Relaxed structures: P4/mmm TiAlN2(001) [rock salt (100)] on Pnma BaI2(100)

13 cells of TiAlN2(001) on 2 of BaI2(100), with [2-30] along [010]; the film is strained by +1.5% and +0.3% in the plane and −0.3% along its normal. The learned potential PET-MAD placed the film on the substrate, for up to three pairs of terminations. DFT then relaxed up to 6 Å on each side of the interface, with the rest of the substrate held and the rest of the film rigid, and the same atoms of each slab alone.

The interface (39 Al, 20 Ba, 40 I, 78 N and 39 Ti atoms), relaxed in r2SCAN+rVV10:
216
Lattice="10.5702 0 0 0 10.6961 0 0 0 48" pbc="T T F"
I 1.314 3.275 6.718
I 6.599 3.275 6.718
I 1.319 9.797 7.005
I 6.604 9.797 7.005
Ba 3.964 1.342 8.197
Ba 9.249 1.342 8.197
Ba 1.319 6.674 8.548
Ba 6.604 6.674 8.548
I 3.966 4.678 9.365
I 9.251 4.678 9.365
I 3.97 8.885 10.245
I 9.255 8.885 10.245
I 1.318 1.715 10.814
I 6.604 1.715 10.814
I 1.321 6.096 11.918
I 6.606 6.096 11.918
Ba 3.964 4.068 12.882
Ba 9.249 4.068 12.882
Ba 1.321 9.416 12.85
Ba 6.606 9.416 12.85
I 3.964 0.748 13.815
I 9.249 0.748 13.815
I 3.964 7.145 14.852
I 9.249 7.145 14.852
I 1.321 3.551 15.328
I 6.606 3.551 15.328
I 1.321 9.948 16.365
I 6.606 9.948 16.365
Ba 3.964 1.28 17.33
Ba 9.249 1.28 17.33
Ba 1.321 6.629 17.298
Ba 6.606 6.629 17.298
I 3.964 4.6 18.263
I 9.249 4.6 18.263
I 3.964 8.899 19.3
I 9.249 8.899 19.3
I 1.321 1.797 19.776
I 6.606 1.797 19.776
I 1.321 6.096 20.813
I 6.606 6.096 20.813
Ba 1.321 9.416 21.746
Ba 6.606 9.416 21.746
Ba 3.964 4.068 21.778
Ba 9.249 4.068 21.778
I 3.964 0.748 22.711
I 9.249 0.748 22.711
I 3.945 7.056 23.789
I 9.279 7.065 23.788
I 6.633 3.556 24.305
I 1.328 3.529 24.421
I 1.318 9.899 25.247
I 6.603 10.043 25.274
Ba 3.875 1.278 26.239
Ba 9.334 1.291 26.23
Ba 6.62 6.635 26.207
Ba 1.331 6.578 26.362
I 4.161 4.448 27.666
I 9.158 4.512 27.665
I 4.006 8.502 27.825
I 9.166 8.573 27.844
N 7.836 0.313 30.802
Ti 9.888 0.707 30.813
Ti 3.349 1.556 30.801
N 5.402 1.95 30.802
Ti 7.427 2.373 30.82
N 9.462 2.777 30.835
Ti 0.926 3.172 30.804
N 2.951 3.598 30.845
Ti 4.973 4.027 30.782
N 7.024 4.417 30.814
Ti 9.058 4.834 30.776
N 0.521 5.243 30.808
Ti 2.571 5.63 30.82
N 4.584 6.076 30.843
Ti 6.618 6.483 30.839
Ti 0.088 7.333 30.815
N 2.142 7.717 30.832
Ti 4.181 8.12 30.776
N 6.212 8.54 30.822
Ti 8.261 8.934 30.777
Ti 1.744 9.784 30.831
Ti 5.811 10.576 30.818
N 1.334 1.125 30.869
N 8.652 6.878 30.856
N 10.293 9.366 30.88
N 3.774 10.184 30.86
N 4.997 4.008 32.85
Al 0.515 5.244 32.847
Al 7.842 0.301 32.854
N 9.861 0.726 32.864
Al 1.335 1.134 32.878
N 3.375 1.548 32.863
Al 5.393 1.959 32.851
N 7.427 2.363 32.853
Al 9.466 2.781 32.857
N 0.928 3.188 32.859
Al 2.962 3.595 32.865
Al 7.024 4.419 32.853
N 9.057 4.83 32.853
N 2.547 5.657 32.856
Al 4.584 6.074 32.863
N 6.618 6.477 32.86
Al 8.654 6.885 32.864
N 0.12 7.292 32.858
Al 2.151 7.712 32.854
N 4.183 8.122 32.861
Al 6.213 8.538 32.858
N 8.238 8.951 32.855
Al 10.274 9.361 32.875
N 1.742 9.772 32.87
Al 3.776 10.179 32.863
N 5.812 10.598 32.854
N 7.837 0.309 34.943
Ti 9.868 0.721 34.94
N 1.334 1.132 34.943
Ti 3.369 1.545 34.94
N 5.4 1.954 34.942
Ti 7.429 2.366 34.934
N 9.464 2.777 34.94
Ti 0.926 3.192 34.938
N 2.961 3.6 34.94
Ti 4.994 4.01 34.932
N 7.026 4.422 34.939
Ti 9.059 4.831 34.932
N 0.52 5.245 34.941
Ti 2.553 5.655 34.935
N 4.586 6.067 34.939
Ti 6.618 6.478 34.938
N 8.652 6.89 34.939
Ti 0.114 7.299 34.936
N 2.148 7.712 34.942
Ti 4.18 8.125 34.934
N 6.212 8.536 34.941
Ti 8.242 8.948 34.933
N 10.277 9.359 34.939
Ti 1.743 9.768 34.939
N 3.775 10.182 34.94
Ti 5.81 10.593 34.935
Al 7.839 0.308 37.016
N 9.871 0.72 37.016
Al 1.334 1.131 37.016
N 3.367 1.542 37.016
Al 5.399 1.954 37.016
N 7.432 2.365 37.016
Al 9.465 2.776 37.016
N 0.927 3.188 37.016
Al 2.96 3.599 37.016
N 4.993 4.011 37.016
Al 7.026 4.422 37.016
N 9.058 4.833 37.016
Al 0.521 5.245 37.016
N 2.554 5.656 37.016
Al 4.586 6.067 37.016
N 6.619 6.479 37.016
Al 8.652 6.89 37.016
N 0.114 7.302 37.016
Al 2.147 7.713 37.016
N 4.18 8.124 37.016
Al 6.213 8.536 37.016
N 8.245 8.947 37.016
Al 10.278 9.359 37.016
N 1.74 9.77 37.016
Al 3.773 10.181 37.016
N 5.806 10.593 37.016
N 7.838 0.308 39.079
Ti 9.872 0.719 39.087
N 1.333 1.131 39.079
Ti 3.367 1.542 39.087
N 5.399 1.954 39.079
Ti 7.432 2.365 39.087
N 9.464 2.776 39.079
Ti 0.928 3.187 39.087
N 2.96 3.599 39.079
Ti 4.993 4.01 39.087
N 7.025 4.422 39.079
Ti 9.059 4.833 39.087
N 0.52 5.245 39.079
Ti 2.554 5.656 39.087
N 4.586 6.067 39.079
Ti 6.619 6.479 39.087
N 8.651 6.89 39.079
Ti 0.115 7.301 39.087
N 2.147 7.713 39.079
Ti 4.18 8.124 39.087
N 6.212 8.536 39.079
Ti 8.246 8.947 39.087
N 10.277 9.359 39.079
Ti 1.741 9.77 39.087
N 3.773 10.181 39.079
Ti 5.806 10.592 39.087
Al 7.84 0.311 41.144
Al 1.335 1.133 41.144
Al 5.401 1.956 41.144
Al 9.466 2.779 41.144
Al 2.962 3.602 41.144
Al 7.027 4.425 41.144
Al 0.522 5.247 41.144
Al 4.588 6.07 41.144
Al 8.653 6.893 41.144
Al 2.149 7.716 41.144
Al 6.214 8.539 41.144
Al 10.279 9.361 41.144
Al 3.775 10.184 41.144
N 9.867 0.721 41.231
N 3.362 1.544 41.231
N 7.428 2.366 41.231
N 0.923 3.189 41.231
N 4.988 4.012 41.231
N 9.054 4.835 41.231
N 2.549 5.658 41.231
N 6.614 6.48 41.231
N 0.11 7.303 41.231
N 4.175 8.126 41.231
N 8.241 8.949 41.231
N 1.736 9.771 41.231
N 5.801 10.594 41.231

The strained slab of P4/mmm TiAlN2(001) [rock salt (100)] alone (39 Al, 78 N and 39 Ti atoms), relaxed in r2SCAN+rVV10:
156
Lattice="10.5702 0 0 0 10.6961 0 0 0 24" pbc="T T F"
N 7.844 0.303 6.765
Ti 9.877 0.715 6.804
N 1.34 1.126 6.766
Ti 3.372 1.538 6.804
N 5.405 1.949 6.766
Ti 7.438 2.36 6.804
N 9.47 2.772 6.765
Ti 0.933 3.183 6.804
N 2.966 3.594 6.765
Ti 4.998 4.006 6.804
N 7.031 4.417 6.766
Ti 9.064 4.828 6.804
N 0.526 5.24 6.765
Ti 2.559 5.652 6.804
N 4.592 6.063 6.765
Ti 6.624 6.474 6.804
N 8.657 6.886 6.766
Ti 0.12 7.297 6.804
N 2.152 7.709 6.765
Ti 4.185 8.12 6.804
N 6.218 8.531 6.765
Ti 8.251 8.943 6.804
N 10.284 9.354 6.766
Ti 1.746 9.765 6.804
N 3.779 10.177 6.765
Ti 5.812 10.588 6.804
Al 7.844 0.304 8.836
N 9.877 0.715 8.82
Al 1.339 1.126 8.836
N 3.372 1.538 8.82
Al 5.405 1.949 8.836
N 7.438 2.361 8.82
Al 9.47 2.772 8.836
N 0.933 3.183 8.82
Al 2.966 3.595 8.836
N 4.998 4.006 8.82
Al 7.031 4.417 8.836
N 9.064 4.829 8.82
Al 0.526 5.24 8.836
N 2.559 5.652 8.82
Al 4.592 6.063 8.836
N 6.624 6.474 8.82
Al 8.657 6.886 8.836
N 0.12 7.297 8.82
Al 2.152 7.709 8.836
N 4.185 8.12 8.82
Al 6.218 8.531 8.836
N 8.251 8.943 8.82
Al 10.284 9.354 8.836
N 1.746 9.766 8.82
Al 3.779 10.177 8.836
N 5.812 10.588 8.82
N 7.844 0.303 10.897
Ti 9.877 0.715 10.908
N 1.34 1.126 10.897
Ti 3.372 1.538 10.908
N 5.405 1.949 10.897
Ti 7.438 2.36 10.908
N 9.47 2.772 10.897
Ti 0.933 3.183 10.908
N 2.966 3.595 10.897
Ti 4.998 4.006 10.908
N 7.031 4.417 10.897
Ti 9.064 4.829 10.908
N 0.526 5.24 10.897
Ti 2.559 5.651 10.908
N 4.592 6.063 10.897
Ti 6.625 6.474 10.908
N 8.658 6.886 10.897
Ti 0.12 7.297 10.908
N 2.153 7.708 10.897
Ti 4.185 8.12 10.908
N 6.218 8.531 10.897
Ti 8.251 8.943 10.908
N 10.284 9.354 10.897
Ti 1.746 9.765 10.908
N 3.779 10.177 10.897
Ti 5.812 10.588 10.908
Al 7.845 0.303 12.982
N 9.877 0.715 12.982
Al 1.34 1.126 12.982
N 3.373 1.538 12.982
Al 5.405 1.949 12.982
N 7.438 2.36 12.982
Al 9.471 2.772 12.982
N 0.933 3.183 12.982
Al 2.966 3.594 12.982
N 4.999 4.006 12.982
Al 7.032 4.417 12.982
N 9.064 4.829 12.982
Al 0.527 5.24 12.982
N 2.559 5.651 12.982
Al 4.592 6.063 12.982
N 6.625 6.474 12.982
Al 8.658 6.886 12.982
N 0.12 7.297 12.982
Al 2.153 7.708 12.982
N 4.186 8.12 12.982
Al 6.218 8.531 12.982
N 8.251 8.943 12.982
Al 10.284 9.354 12.982
N 1.746 9.765 12.982
Al 3.779 10.177 12.982
N 5.812 10.588 12.982
N 7.844 0.303 15.046
N 1.339 1.126 15.046
N 5.405 1.949 15.046
N 9.47 2.772 15.046
N 2.966 3.594 15.046
N 7.031 4.417 15.046
N 0.526 5.24 15.046
N 4.592 6.063 15.046
N 8.657 6.886 15.046
N 2.152 7.708 15.046
N 6.218 8.531 15.046
N 10.283 9.354 15.046
N 3.779 10.177 15.046
Ti 9.877 0.714 15.053
Ti 3.373 1.537 15.053
Ti 7.438 2.36 15.053
Ti 0.933 3.183 15.053
Ti 4.999 4.005 15.053
Ti 9.064 4.828 15.053
Ti 2.56 5.651 15.053
Ti 6.625 6.474 15.053
Ti 0.12 7.297 15.053
Ti 4.186 8.119 15.053
Ti 8.251 8.942 15.053
Ti 1.747 9.765 15.053
Ti 5.812 10.588 15.053
Al 7.846 0.306 17.11
Al 1.341 1.129 17.11
Al 5.407 1.952 17.11
Al 9.472 2.774 17.11
Al 2.967 3.597 17.11
Al 7.033 4.42 17.11
Al 0.528 5.243 17.11
Al 4.594 6.065 17.11
Al 8.659 6.888 17.11
Al 2.154 7.711 17.11
Al 6.22 8.534 17.11
Al 10.285 9.357 17.11
Al 3.781 10.179 17.11
N 9.873 0.716 17.197
N 3.368 1.539 17.197
N 7.433 2.362 17.197
N 0.929 3.184 17.197
N 4.994 4.007 17.197
N 9.06 4.83 17.197
N 2.555 5.653 17.197
N 6.62 6.476 17.197
N 0.115 7.298 17.197
N 4.181 8.121 17.197
N 8.246 8.944 17.197
N 1.742 9.767 17.197
N 5.807 10.589 17.197

The interface (39 Al, 20 Ba, 40 I, 78 N and 39 Ti atoms), relaxed in r2SCAN+rVV10:
216
Lattice="10.5702 0 0 0 10.6961 0 0 0 50.4" pbc="T T F"
I 3.967 7.319 7.649
I 9.253 7.319 7.649
I 1.327 10.52 8.551
I 6.612 10.52 8.551
Ba 1.323 7.028 9.728
Ba 6.608 7.028 9.728
Ba 3.968 1.18 10.159
Ba 9.253 1.18 10.159
I 3.965 4.558 10.602
I 9.25 4.558 10.602
I 3.965 8.873 11.836
I 9.25 8.873 11.836
I 1.325 1.843 12.444
I 6.61 1.843 12.444
I 1.321 6.096 13.326
I 6.606 6.096 13.326
Ba 3.964 4.068 14.291
Ba 9.249 4.068 14.291
Ba 1.321 9.416 14.258
Ba 6.606 9.416 14.258
I 3.964 0.748 15.223
I 9.249 0.748 15.223
I 3.964 7.145 16.26
I 9.249 7.145 16.26
I 1.321 3.551 16.736
I 6.606 3.551 16.736
I 1.321 9.948 17.773
I 6.606 9.948 17.773
Ba 3.964 1.28 18.738
Ba 9.249 1.28 18.738
Ba 1.321 6.629 18.706
Ba 6.606 6.629 18.706
I 3.964 4.6 19.671
I 9.249 4.6 19.671
I 3.964 8.899 20.708
I 9.249 8.899 20.708
I 1.321 1.797 21.184
I 6.606 1.797 21.184
I 1.321 6.096 22.221
I 6.606 6.096 22.221
Ba 3.964 4.068 23.186
Ba 9.249 4.068 23.186
Ba 1.321 9.416 23.154
Ba 6.606 9.416 23.154
I 3.964 0.748 24.119
I 9.249 0.748 24.119
I 9.206 7.239 25.1
I 3.943 7.098 25.185
I 1.357 3.59 25.555
I 6.608 3.585 25.559
I 6.274 9.913 26.953
I 1.619 10.07 27.136
Ba 3.948 1.975 27.47
Ba 1.171 6.582 27.463
Ba 6.671 6.458 27.583
Ba 9.162 1.006 27.653
I 10.519 3.814 29.239
I 3.822 5.239 29.157
I 9.208 8.195 29.282
I 6.704 2.696 29.374
N 2.607 0.171 32.335
Ti 2.204 2.233 32.339
N 4.236 2.64 32.335
Ti 6.269 3.051 32.312
Ti 10.339 3.882 32.3
Ti 3.832 4.697 32.308
N 5.867 5.117 32.347
Ti 9.521 7.992 32.307
N 0.991 8.408 32.335
N 5.049 9.224 32.333
Ti 4.649 0.593 32.351
N 6.678 0.988 32.39
Ti 8.694 1.422 32.364
N 0.172 1.819 32.351
N 8.309 3.469 32.39
N 1.8 4.292 32.365
Ti 7.902 5.524 32.355
N 9.928 5.935 32.355
Ti 1.391 6.345 32.359
N 3.426 6.765 32.366
Ti 5.452 7.162 32.358
N 7.483 7.581 32.367
Ti 3.014 8.823 32.362
Ti 7.095 9.631 32.361
N 9.113 10.054 32.361
Ti 0.575 10.451 32.355
Al 2.61 0.182 34.394
N 4.637 0.585 34.384
Al 6.673 1.006 34.398
N 8.716 1.403 34.389
Al 0.17 1.833 34.384
N 2.21 2.229 34.378
Al 4.241 2.655 34.382
N 6.262 3.059 34.386
Al 8.306 3.473 34.391
N 10.341 3.879 34.381
Al 1.797 4.285 34.383
N 3.833 4.697 34.377
Al 5.859 5.099 34.384
N 7.894 5.528 34.385
Al 9.931 5.934 34.385
N 1.391 6.354 34.383
Al 3.426 6.748 34.391
N 5.457 7.171 34.385
Al 7.497 7.578 34.392
N 9.527 7.993 34.382
Al 0.976 8.401 34.391
N 3.017 8.817 34.384
Al 5.052 9.226 34.393
N 7.078 9.636 34.387
Al 9.118 10.044 34.392
N 0.58 10.461 34.383
N 2.61 0.176 36.466
Ti 4.642 0.588 36.464
N 6.676 0.999 36.464
Ti 8.71 1.412 36.465
N 0.174 1.822 36.464
Ti 2.205 2.234 36.463
N 4.237 2.644 36.466
Ti 6.268 3.056 36.462
N 8.303 3.467 36.462
Ti 10.337 3.879 36.46
N 1.799 4.29 36.462
Ti 3.832 4.699 36.462
N 5.863 5.113 36.465
Ti 7.896 5.524 36.465
N 9.929 5.936 36.465
Ti 1.391 6.346 36.464
N 3.424 6.757 36.463
Ti 5.455 7.169 36.464
N 7.49 7.581 36.465
Ti 9.524 7.993 36.462
N 0.985 8.404 36.466
Ti 3.018 8.816 36.463
N 5.049 9.227 36.465
Ti 7.083 9.636 36.465
N 9.116 10.049 36.465
Ti 0.579 10.459 36.464
Al 2.611 0.176 38.541
N 4.644 0.587 38.541
Al 6.677 0.999 38.541
N 8.709 1.41 38.541
Al 0.172 1.822 38.541
N 2.205 2.233 38.541
Al 4.237 2.644 38.541
N 6.27 3.056 38.541
Al 8.303 3.467 38.541
N 10.335 3.879 38.541
Al 1.798 4.29 38.541
N 3.831 4.701 38.541
Al 5.863 5.113 38.541
N 7.896 5.524 38.541
Al 9.929 5.936 38.541
N 1.391 6.347 38.541
Al 3.424 6.758 38.541
N 5.457 7.17 38.541
Al 7.49 7.581 38.541
N 9.522 7.992 38.541
Al 0.985 8.404 38.541
N 3.018 8.815 38.541
Al 5.05 9.227 38.541
N 7.083 9.638 38.541
Al 9.116 10.049 38.541
N 0.578 10.461 38.541
N 2.611 0.176 40.605
Ti 4.644 0.587 40.613
N 6.676 0.999 40.605
Ti 8.71 1.41 40.613
N 0.171 1.822 40.605
Ti 2.205 2.233 40.613
N 4.237 2.644 40.605
Ti 6.27 3.055 40.613
N 8.302 3.467 40.605
Ti 10.336 3.878 40.613
N 1.797 4.29 40.605
Ti 3.831 4.701 40.613
N 5.863 5.113 40.605
Ti 7.896 5.524 40.613
N 9.928 5.935 40.605
Ti 1.392 6.346 40.613
N 3.424 6.758 40.605
Ti 5.457 7.169 40.613
N 7.489 7.581 40.605
Ti 9.523 7.992 40.613
N 0.984 8.404 40.605
Ti 3.018 8.815 40.613
N 5.05 9.227 40.605
Ti 7.083 9.638 40.613
N 9.115 10.049 40.605
Ti 0.579 10.46 40.613
Al 2.613 0.179 42.67
Al 6.678 1.002 42.67
Al 0.173 1.824 42.67
Al 4.239 2.647 42.67
Al 8.304 3.47 42.67
Al 1.8 4.293 42.67
Al 5.865 5.115 42.67
Al 9.931 5.938 42.67
Al 3.426 6.761 42.67
Al 7.491 7.584 42.67
Al 0.986 8.406 42.67
Al 5.052 9.229 42.67
Al 9.117 10.052 42.67
N 4.639 0.589 42.757
N 8.705 1.412 42.757
N 2.2 2.235 42.757
N 6.265 3.057 42.757
N 10.331 3.88 42.757
N 3.826 4.703 42.757
N 7.892 5.526 42.757
N 1.387 6.348 42.757
N 5.452 7.171 42.757
N 9.518 7.994 42.757
N 3.013 8.817 42.757
N 7.079 9.639 42.757
N 0.574 10.462 42.757

The interface (39 Al, 20 Ba, 40 I, 78 N and 39 Ti atoms), relaxed in r2SCAN+rVV10:
216
Lattice="10.5702 0 0 0 10.6961 0 0 0 48" pbc="T T F"
I 1.314 3.275 6.803
I 6.599 3.275 6.803
I 1.319 9.797 7.09
I 6.604 9.797 7.09
Ba 3.964 1.342 8.282
Ba 9.249 1.342 8.282
Ba 1.319 6.674 8.634
Ba 6.604 6.674 8.634
I 3.966 4.678 9.45
I 9.251 4.678 9.45
I 3.97 8.885 10.33
I 9.255 8.885 10.33
I 1.318 1.715 10.899
I 6.604 1.715 10.899
I 1.321 6.096 12.003
I 6.606 6.096 12.003
Ba 1.321 9.416 12.935
Ba 6.606 9.416 12.935
Ba 3.964 4.068 12.968
Ba 9.249 4.068 12.968
I 3.964 0.748 13.9
I 9.249 0.748 13.9
I 3.964 7.145 14.937
I 9.249 7.145 14.937
I 1.321 3.551 15.413
I 6.606 3.551 15.413
I 1.321 9.948 16.45
I 6.606 9.948 16.45
Ba 3.964 1.28 17.415
Ba 9.249 1.28 17.415
Ba 1.321 6.629 17.383
Ba 6.606 6.629 17.383
I 3.964 4.6 18.348
I 9.249 4.6 18.348
I 3.964 8.899 19.385
I 9.249 8.899 19.385
I 1.321 1.797 19.861
I 6.606 1.797 19.861
I 1.321 6.096 20.898
I 6.606 6.096 20.898
Ba 1.321 9.416 21.831
Ba 6.606 9.416 21.831
Ba 3.964 4.068 21.863
Ba 9.249 4.068 21.863
I 3.964 0.748 22.796
I 9.249 0.748 22.796
I 4.024 7.091 23.856
I 9.197 7.074 23.851
I 1.367 3.526 24.362
I 6.601 3.525 24.495
I 1.278 10.021 25.255
I 6.581 9.996 25.416
Ba 3.906 1.341 26.203
Ba 9.241 1.284 26.198
Ba 1.341 6.63 26.27
Ba 6.622 6.615 26.48
I 9.416 4.415 27.553
I 3.918 4.561 27.636
I 3.748 8.729 27.839
I 9.348 8.483 27.865
N 2.591 0.38 30.809
N 6.65 1.198 30.819
N 0.142 2.018 30.808
N 4.218 2.829 30.832
N 1.766 4.484 30.82
N 5.854 5.305 30.819
N 9.898 6.124 30.832
N 3.41 6.939 30.844
N 7.442 7.774 30.829
Al 9.498 8.184 30.801
N 0.972 8.599 30.819
Al 3.004 9.002 30.831
N 9.082 10.27 30.842
Al 2.179 2.429 30.93
Al 6.249 3.25 30.941
N 8.266 3.652 30.854
Al 10.304 4.082 30.896
Al 3.807 4.9 30.86
Al 7.87 5.712 30.943
Al 1.368 6.54 30.941
Al 5.437 7.37 30.948
N 5.049 9.437 30.873
Al 7.052 9.837 30.949
Al 0.554 10.658 30.931
Al 4.622 0.784 30.954
Al 8.682 1.606 30.954
Ti 0.96 8.602 32.94
Ti 2.588 0.36 32.954
N 4.619 0.786 32.98
Ti 6.652 1.198 32.974
N 8.685 1.604 32.981
Ti 0.146 2.024 32.959
N 2.179 2.425 32.965
Ti 4.208 2.851 32.958
N 6.245 3.251 32.978
Ti 8.283 3.664 32.966
N 10.311 4.078 32.966
Ti 1.776 4.482 32.95
N 3.804 4.898 32.962
Ti 5.83 5.303 32.959
N 7.869 5.72 32.974
Ti 9.901 6.144 32.95
N 1.366 6.542 32.964
Ti 3.399 6.953 32.952
N 5.435 7.364 32.977
Ti 7.479 7.78 32.955
N 9.501 8.188 32.957
N 2.992 9.007 32.962
Ti 5.015 9.421 32.964
N 7.059 9.836 32.981
Ti 9.098 10.229 32.954
N 0.555 10.659 32.962
N 2.584 0.37 35.05
Al 4.616 0.783 35.044
Al 8.688 1.604 35.044
Al 2.178 2.428 35.042
Al 6.244 3.254 35.046
Al 10.313 4.079 35.041
N 1.772 4.486 35.049
Al 3.802 4.899 35.044
Al 7.872 5.723 35.043
Al 1.366 6.544 35.04
Al 5.432 7.364 35.042
Al 9.502 8.188 35.044
N 0.96 8.6 35.048
Al 2.989 9.007 35.042
Al 7.06 9.831 35.043
Al 0.555 10.654 35.041
N 6.652 1.195 35.056
N 0.149 2.018 35.05
N 4.21 2.842 35.052
N 8.28 3.665 35.056
N 5.837 5.308 35.052
N 9.906 6.133 35.051
N 3.397 6.953 35.052
N 7.468 7.777 35.052
N 5.024 9.421 35.057
N 9.095 10.243 35.052
Ti 2.586 0.372 37.13
N 4.619 0.783 37.13
Ti 6.652 1.195 37.13
N 8.684 1.606 37.13
Ti 0.147 2.017 37.13
N 2.18 2.429 37.13
Ti 4.213 2.84 37.13
N 6.245 3.252 37.13
Ti 8.278 3.663 37.13
N 10.311 4.074 37.13
Ti 1.773 4.486 37.13
N 3.806 4.897 37.13
Ti 5.839 5.309 37.13
N 7.871 5.72 37.13
Ti 9.904 6.131 37.13
N 1.367 6.543 37.13
Ti 3.399 6.954 37.13
N 5.432 7.365 37.13
Ti 7.465 7.777 37.13
N 9.498 8.188 37.13
Ti 0.96 8.6 37.13
N 2.993 9.011 37.13
Ti 5.026 9.422 37.13
N 7.058 9.834 37.13
Ti 9.091 10.245 37.13
N 0.554 10.657 37.13
N 2.585 0.372 39.197
Al 4.62 0.784 39.198
N 6.651 1.195 39.197
Al 8.685 1.606 39.198
N 0.146 2.018 39.197
Al 2.18 2.429 39.198
N 4.211 2.84 39.197
Al 6.246 3.252 39.198
N 8.277 3.663 39.197
Al 10.311 4.075 39.198
N 1.772 4.486 39.197
Al 3.806 4.897 39.198
N 5.838 5.309 39.197
Al 7.872 5.72 39.198
N 9.903 6.131 39.197
Al 1.367 6.543 39.198
N 3.398 6.954 39.197
Al 5.432 7.366 39.198
N 7.464 7.777 39.197
Al 9.498 8.189 39.198
N 0.959 8.6 39.197
Al 2.993 9.011 39.198
N 5.024 9.423 39.197
Al 7.059 9.834 39.198
N 9.09 10.245 39.197
Al 0.554 10.657 39.198
Ti 2.582 0.37 41.194
N 4.615 0.783 41.236
Ti 6.647 1.193 41.194
N 8.68 1.606 41.236
Ti 0.143 2.016 41.194
N 2.175 2.428 41.236
Ti 4.208 2.839 41.194
N 6.241 3.251 41.236
Ti 8.274 3.662 41.194
N 10.306 4.074 41.236
Ti 1.769 4.484 41.194
N 3.802 4.897 41.236
Ti 5.834 5.307 41.194
N 7.867 5.72 41.236
Ti 9.9 6.13 41.194
N 1.362 6.542 41.236
Ti 3.395 6.953 41.194
N 5.428 7.365 41.236
Ti 7.461 7.775 41.194
N 9.493 8.188 41.236
Ti 0.956 8.598 41.194
N 2.989 9.011 41.236
Ti 5.021 9.421 41.194
N 7.054 9.833 41.236
Ti 9.087 10.244 41.194
N 0.549 10.656 41.236

The strained slab of P4/mmm TiAlN2(001) [rock salt (100)] alone (39 Al, 78 N and 39 Ti atoms), relaxed in r2SCAN+rVV10:
156
Lattice="10.5702 0 0 0 10.6961 0 0 0 24" pbc="T T F"
N 2.581 0.371 6.776
N 6.646 1.194 6.776
N 0.141 2.017 6.776
N 4.207 2.84 6.776
N 8.273 3.662 6.776
N 1.768 4.485 6.776
N 5.833 5.308 6.776
N 9.899 6.131 6.776
N 3.394 6.954 6.776
N 7.459 7.776 6.776
N 0.955 8.599 6.776
N 5.02 9.422 6.776
N 9.086 10.245 6.776
Al 4.614 0.783 6.892
Al 8.679 1.605 6.892
Al 2.175 2.428 6.892
Al 6.24 3.251 6.892
Al 10.305 4.074 6.892
Al 3.801 4.896 6.892
Al 7.866 5.719 6.892
Al 1.361 6.542 6.892
Al 5.427 7.365 6.892
Al 9.492 8.188 6.892
Al 2.988 9.01 6.892
Al 7.053 9.833 6.892
Al 0.548 10.656 6.892
Ti 2.581 0.371 8.919
N 4.614 0.782 8.925
Ti 6.647 1.194 8.919
N 8.68 1.605 8.925
Ti 0.142 2.017 8.919
N 2.175 2.428 8.925
Ti 4.207 2.839 8.919
N 6.24 3.251 8.925
Ti 8.273 3.662 8.919
N 10.306 4.074 8.925
Ti 1.768 4.485 8.919
N 3.801 4.896 8.925
Ti 5.834 5.308 8.919
N 7.866 5.719 8.925
Ti 9.899 6.13 8.919
N 1.362 6.542 8.925
Ti 3.394 6.953 8.919
N 5.427 7.365 8.925
Ti 7.46 7.776 8.919
N 9.493 8.188 8.925
Ti 0.955 8.599 8.919
N 2.988 9.01 8.925
Ti 5.021 9.422 8.919
N 7.053 9.833 8.925
Ti 9.086 10.244 8.919
N 0.548 10.656 8.925
N 2.582 0.371 11.009
Al 4.614 0.782 11.003
N 6.647 1.194 11.009
Al 8.68 1.605 11.003
N 0.142 2.016 11.009
Al 2.175 2.428 11.003
N 4.208 2.839 11.009
Al 6.24 3.251 11.003
N 8.273 3.662 11.009
Al 10.306 4.073 11.003
N 1.768 4.485 11.009
Al 3.801 4.896 11.003
N 5.834 5.307 11.009
Al 7.867 5.719 11.003
N 9.899 6.13 11.009
Al 1.362 6.542 11.003
N 3.395 6.953 11.009
Al 5.427 7.364 11.003
N 7.46 7.776 11.009
Al 9.493 8.187 11.003
N 0.955 8.599 11.009
Al 2.988 9.01 11.003
N 5.021 9.421 11.009
Al 7.053 9.833 11.003
N 9.086 10.244 11.009
Al 0.549 10.656 11.003
Ti 2.582 0.37 13.088
N 4.614 0.782 13.088
Ti 6.647 1.193 13.088
N 8.68 1.605 13.088
Ti 0.142 2.016 13.088
N 2.175 2.427 13.088
Ti 4.208 2.839 13.088
N 6.241 3.25 13.088
Ti 8.273 3.662 13.088
N 10.306 4.073 13.088
Ti 1.769 4.484 13.088
N 3.801 4.896 13.088
Ti 5.834 5.307 13.088
N 7.867 5.719 13.088
Ti 9.9 6.13 13.088
N 1.362 6.541 13.088
Ti 3.395 6.953 13.088
N 5.428 7.364 13.088
Ti 7.46 7.775 13.088
N 9.493 8.187 13.088
Ti 0.955 8.598 13.088
N 2.988 9.01 13.088
Ti 5.021 9.421 13.088
N 7.054 9.832 13.088
Ti 9.086 10.244 13.088
N 0.549 10.655 13.088
N 2.581 0.371 15.155
Al 4.615 0.782 15.156
N 6.646 1.194 15.155
Al 8.68 1.605 15.156
N 0.141 2.016 15.155
Al 2.176 2.428 15.156
N 4.207 2.839 15.155
Al 6.241 3.251 15.156
N 8.272 3.662 15.155
Al 10.306 4.073 15.156
N 1.768 4.485 15.155
Al 3.802 4.896 15.156
N 5.833 5.307 15.155
Al 7.867 5.719 15.156
N 9.898 6.13 15.155
Al 1.363 6.542 15.156
N 3.394 6.953 15.155
Al 5.428 7.364 15.156
N 7.459 7.776 15.155
Al 9.493 8.187 15.156
N 0.954 8.598 15.155
Al 2.989 9.01 15.156
N 5.02 9.421 15.155
Al 7.054 9.833 15.156
N 9.085 10.244 15.155
Al 0.549 10.656 15.156
Ti 2.577 0.369 17.152
N 4.61 0.781 17.194
Ti 6.643 1.192 17.152
N 8.676 1.604 17.194
Ti 0.138 2.015 17.152
N 2.171 2.427 17.194
Ti 4.204 2.838 17.152
N 6.236 3.25 17.194
Ti 8.269 3.66 17.152
N 10.302 4.073 17.194
Ti 1.764 4.483 17.152
N 3.797 4.895 17.194
Ti 5.83 5.306 17.152
N 7.862 5.718 17.194
Ti 9.895 6.129 17.152
N 1.358 6.541 17.194
Ti 3.39 6.952 17.152
N 5.423 7.364 17.194
Ti 7.456 7.774 17.152
N 9.489 8.187 17.194
Ti 0.951 8.597 17.152
N 2.984 9.009 17.194
Ti 5.017 9.42 17.152
N 7.049 9.832 17.194
Ti 9.082 10.243 17.152
N 0.545 10.655 17.194
